Relaxed structures from a DFT study of Sc2O3 (Ia-3)

They can include metastable forms and reference structures, such as a clean host or a free molecule. Learned potentials proposed many of the starting structures, and made any amorphous part.

A crystal (Sc2O3), relaxed in rev-vdW-DF2:
{"group": "Ia-3", "cell": {"a": 9.845}, "sites": [["O", "48e", 0.0954, 0.1418, 0.631], ["Sc", "8a", 0, 0, 0], ["Sc", "24d", 0, 0.25, 0.2859]]}
